Relaxed crystal structures

LiPbBiF8 (I-4), relaxed in r2SCAN:
{"group": "I-4", "cell": {"a": 5.314, "c": 10.588}, "sites": [["Li", "2a", 0, 0, 0], ["Pb", "2c", 0, 0.5, 0.25], ["Bi", "2b", 0, 0, 0.5], ["F", "8g", 0.1453, 0.2882, 0.0781], ["F", "8g", 0.1857, 0.8053, 0.6788]]}

AgPbBiF8 (I-4), relaxed in r2SCAN:
{"group": "I-4", "cell": {"a": 5.836, "c": 10.09}, "sites": [["Ag", "2a", 0, 0, 0], ["Pb", "2c", 0, 0.5, 0.25], ["Bi", "2b", 0, 0, 0.5], ["F", "8g", 0.1557, 0.3338, 0.0708], ["F", "8g", 0.1982, 0.8229, 0.6835]]}

LiPbBiF8 (I-4), relaxed in r2SCAN:
{"group": "I-4", "cell": {"a": 5.208, "c": 10.867}, "sites": [["Li", "2a", 0, 0, 0], ["Bi", "2c", 0, 0.5, 0.25], ["Pb", "2b", 0, 0, 0.5], ["F", "8g", 0.1737, 0.2793, 0.0736], ["F", "8g", 0.1578, 0.7966, 0.6567]]}

Li2TlBi3F16 (P-4), relaxed in r2SCAN:
{"group": "P-4", "cell": {"a": 5.236, "c": 11.021}, "sites": [["Li", "1a", 0, 0, 0], ["Li", "1d", 0.5, 0.5, 0.5], ["Tl", "1b", 0, 0, 0.5], ["Bi", "1c", 0.5, 0.5, 0], ["Bi", "2g", 0, 0.5, 0.2658], ["F", "4h", 0.1886, 0.2806, 0.0663], ["F", "4h", 0.6588, 0.7728, 0.5808], ["F", "4h", 0.165, 0.7947, 0.6583], ["F", "4h", 0.6505, 0.3037, 0.1514]]}

Li2TlBi3F16 (P2), relaxed in r2SCAN:
{"group": "P2", "cell": {"a": 5.314, "b": 10.779, "c": 5.213, "beta": 87.26}, "sites": [["Li", "1d", 0.5, 0.5, 0.5], ["Li", "1b", 0, 0.222, 0.5], ["Tl", "1a", 0, 0.4858, 0], ["Bi", "1d", 0.5, -0.0213, 0.5], ["Bi", "1c", 0.5, 0.2406, 0], ["Bi", "1b", 0, 0.7276, 0.5], ["F", "2e", 0.3068, 0.0534, 0.2016], ["F", "2e", 0.8174, 0.9255, 0.2937], ["F", "2e", 0.7812, 0.5603, 0.6684], ["F", "2e", 0.3421, 0.4038, 0.7784], ["F", "2e", 0.7931, 0.6449, 0.1783], ["F", "2e", 0.8548, 0.3134, 0.7822], ["F", "2e", 0.2937, 0.1519, 0.6462], ["F", "2e", 0.3634, 0.8237, 0.3002]]}

PbBiAuF8 (I-4), relaxed in r2SCAN:
{"group": "I-4", "cell": {"a": 7.057, "c": 8.973}, "sites": [["Au", "2a", 0, 0, 0], ["Pb", "2c", 0, 0.5, 0.25], ["Bi", "2b", 0, 0, 0.5], ["F", "8g", 0.0455, 0.2714, 0.0068], ["F", "8g", 0.1919, 0.9006, 0.6679]]}

PbLaAuF8 (I-4), relaxed in r2SCAN:
{"group": "I-4", "cell": {"a": 6.126, "c": 12.449}, "sites": [["Au", "2a", 0, 0, 0], ["Pb", "2c", 0, 0.5, 0.25], ["La", "2b", 0, 0, 0.5], ["F", "8g", 0.1146, 0.2931, 0.0119], ["F", "8g", 0.2005, 0.8984, 0.648]]}

KPbBiF8 (I-4), relaxed in r2SCAN:
{"group": "I-4", "cell": {"a": 6.118, "c": 9.41}, "sites": [["K", "2a", 0, 0, 0], ["Bi", "2c", 0, 0.5, 0.25], ["Pb", "2b", 0, 0, 0.5], ["F", "8g", 0.1863, 0.3553, 0.0497], ["F", "8g", 0.1531, 0.8559, 0.6949]]}

Tl2BiF7 (Cm), relaxed in r2SCAN:
{"group": "Cm", "cell": {"a": 11.039, "b": 7.045, "c": 4.379, "beta": 95.24}, "sites": [["Tl", "2a", 0, 0, 0.44], ["Tl", "2a", 0.3017, 0, 0.0345], ["Bi", "2a", 0.6816, 0, -0.055], ["F", "2a", 0.4944, 0, 0.1814], ["F", "4b", 0.3501, 0.3075, 0.9693], ["F", "4b", 0.1342, 0.1839, 1.0121], ["F", "2a", 0.2773, 0, 0.5294], ["F", "2a", 0.7404, 0, 0.4193]]}

Li2TlBi3F16 (P-4), relaxed in r2SCAN:
{"group": "P-4", "cell": {"a": 5.321, "c": 10.717}, "sites": [["Li", "2g", 0.5, 0, 0.2507], ["Tl", "1b", 0, 0, 0.5], ["Bi", "1c", 0.5, 0.5, 0], ["Bi", "2g", 0, 0.5, 0.2647], ["F", "4h", 0.1946, 0.3071, 0.063], ["F", "4h", 0.6742, 0.7986, 0.5793], ["F", "4h", 0.1533, 0.7821, 0.6742], ["F", "4h", 0.6341, 0.2944, 0.1663]]}
